Relaxed surfaces of CoNiSi4 (P4/mmm)

Miller indices refer to the conventional cell with roughly a = 3.8 Å, c = 5.4 Å. A slab's termination, or an adsorbate's site, needn't be the most stable one. Unless it was free, the lattice is the bulk crystal's, which may come from another functional.

A (101) slab (3 Co, 3 Ni and 12 Si atoms), relaxed in r2SCAN:
18
Lattice="3.7727 0 0 0 6.5298 0 0 0 21.744" pbc="T T F"
Si 1.886 3.292 7.097
Si 0 6.488 7.069
Ni 1.886 1.084 7.754
Co 0 4.345 7.776
Si 1.886 5.426 8.546
Si 0 2.181 8.561
Si 0 4.323 10.043
Si 1.886 1.105 10.076
Co 0 2.17 10.872
Ni 1.886 5.435 10.872
Si 0 0.017 11.701
Si 1.886 3.236 11.668
Si 0 2.159 13.183
Si 1.886 5.445 13.198
Ni 1.886 3.257 13.99
Co 0 6.525 13.968
Si 1.886 1.049 14.647
Si 0 4.383 14.675

A (101) slab with H added as an adsorbate (6 Co, 1 H, 6 Ni and 24 Si atoms), relaxed in r2SCAN with the first 20 atoms held:
37
Lattice="3.7727 6.5298 0 -3.7727 6.5298 0 0 0 21.744" pbc="T T F"
Si -1.886 3.292 5.847
Si 1.886 3.292 5.847
Si 0 6.488 5.819
Si 0 13.018 5.819
Co 0 4.345 6.526
Ni -1.886 7.613 6.504
Ni 1.886 7.613 6.504
Co 0 10.875 6.526
Si 0 2.181 7.311
Si -1.886 5.426 7.296
Si 1.886 5.426 7.296
Si 0 8.711 7.311
Si 0 4.323 8.793
Si -1.886 7.635 8.826
Si 1.886 7.635 8.826
Si 0 10.853 8.793
Co 0 2.17 9.622
Ni -1.886 5.435 9.622
Ni 1.886 5.435 9.622
Co 0 8.7 9.622
Si 0 0.016 10.44
Si 0 6.545 10.425
Si -1.888 9.767 10.396
Si 1.886 9.768 10.39
Si 0.002 2.158 11.92
Si -1.894 5.449 11.948
Si 1.89 5.444 11.936
Si -0.018 8.7 11.896
Ni 1.882 3.259 12.743
Co 0.009 6.529 12.704
Ni 1.891 9.778 12.724
Co 0.003 13.051 12.791
Si -1.845 7.59 13.349
Si 1.847 7.606 13.336
Si -0.002 4.381 13.371
Si 0.013 10.861 13.371
H 3.143 6.887 14.194

A (101) slab with H added as an adsorbate (6 Co, 1 H, 6 Ni and 24 Si atoms), relaxed in r2SCAN with the first 20 atoms held:
37
Lattice="3.7727 6.5298 0 -3.7727 6.5298 0 0 0 21.744" pbc="T T F"
Si -1.886 3.292 5.847
Si 1.886 3.292 5.847
Si 0 6.488 5.819
Si 0 13.018 5.819
Co 0 4.345 6.526
Ni -1.886 7.613 6.504
Ni 1.886 7.613 6.504
Co 0 10.875 6.526
Si 0 2.181 7.311
Si -1.886 5.426 7.296
Si 1.886 5.426 7.296
Si 0 8.711 7.311
Si 0 4.323 8.793
Si -1.886 7.635 8.826
Si 1.886 7.635 8.826
Si 0 10.853 8.793
Co 0 2.17 9.622
Ni -1.886 5.435 9.622
Ni 1.886 5.435 9.622
Co 0 8.7 9.622
Si -0.001 0.018 10.422
Si 0.001 6.548 10.422
Si -1.886 9.765 10.406
Si 1.886 9.764 10.396
Si 0.004 2.161 11.918
Si -1.886 5.429 11.907
Si -0.004 8.691 11.918
Si 1.886 5.438 11.95
Co -3.763 6.534 12.698
Co -0.01 6.534 12.698
Ni 1.886 9.779 12.74
Ni 1.886 3.27 12.812
Si 1.886 7.574 13.339
Si -0.04 4.414 13.367
Si -1.886 7.537 13.362
Si 0.04 10.944 13.367
H -1.886 8.997 14.203

A (101) slab with S added as an adsorbate (6 Co, 6 Ni, 1 S and 24 Si atoms), relaxed in r2SCAN with the first 20 atoms held:
37
Lattice="3.7727 6.5298 0 -3.7727 6.5298 0 0 0 21.744" pbc="T T F"
Si -1.886 3.292 5.847
Si 1.886 3.292 5.847
Si 0 6.488 5.819
Si 0 13.018 5.819
Co 0 4.345 6.526
Ni -1.886 7.613 6.504
Ni 1.886 7.613 6.504
Co 0 10.875 6.526
Si 0 2.181 7.311
Si -1.886 5.426 7.296
Si 1.886 5.426 7.296
Si 0 8.711 7.311
Si 0 4.323 8.793
Si -1.886 7.635 8.826
Si 1.886 7.635 8.826
Si 0 10.853 8.793
Co 0 2.17 9.622
Ni -1.886 5.435 9.622
Ni 1.886 5.435 9.622
Co 0 8.7 9.622
Si -0.006 0.015 10.442
Si 0.006 6.545 10.442
Si 1.886 9.759 10.385
Si -1.886 9.775 10.451
Si 0.031 2.162 11.943
Si -1.886 5.433 11.919
Si 1.886 5.441 11.908
Si -0.031 8.691 11.943
Co -3.756 6.515 12.718
Co -0.016 6.515 12.718
Ni 1.886 9.721 12.665
Ni 1.886 3.293 12.849
Si 1.886 7.493 13.344
Si -1.886 7.568 13.417
Si -0.086 4.415 13.549
Si 0.086 10.945 13.549
S -1.886 3.772 14.874

A (101) slab with S added as an adsorbate (6 Co, 6 Ni, 1 S and 24 Si atoms), relaxed in r2SCAN with the first 20 atoms held:
37
Lattice="3.7727 6.5298 0 -3.7727 6.5298 0 0 0 21.744" pbc="T T F"
Si -1.886 3.292 5.847
Si 1.886 3.292 5.847
Si 0 6.488 5.819
Si 0 13.018 5.819
Co 0 4.345 6.526
Ni -1.886 7.613 6.504
Ni 1.886 7.613 6.504
Co 0 10.875 6.526
Si 0 2.181 7.311
Si -1.886 5.426 7.296
Si 1.886 5.426 7.296
Si 0 8.711 7.311
Si 0 4.323 8.793
Si -1.886 7.635 8.826
Si 1.886 7.635 8.826
Si 0 10.853 8.793
Co 0 2.17 9.622
Ni -1.886 5.435 9.622
Ni 1.886 5.435 9.622
Co 0 8.7 9.622
Si -0.003 0.015 10.435
Si 0.01 6.552 10.424
Si 1.886 9.761 10.405
Si -1.892 9.765 10.45
Si -0.009 2.142 11.892
Si -1.865 5.455 11.919
Si -0.024 8.701 11.944
Si 1.884 5.408 11.962
Ni -1.891 3.277 12.728
Co 0.063 6.559 12.683
Co 0.01 13.03 12.708
Ni 1.837 3.222 12.851
Si 1.959 7.619 13.326
Si -0.005 10.898 13.423
Si -0.081 4.419 13.542
Si -1.89 7.479 13.522
S -0.491 6.228 14.883
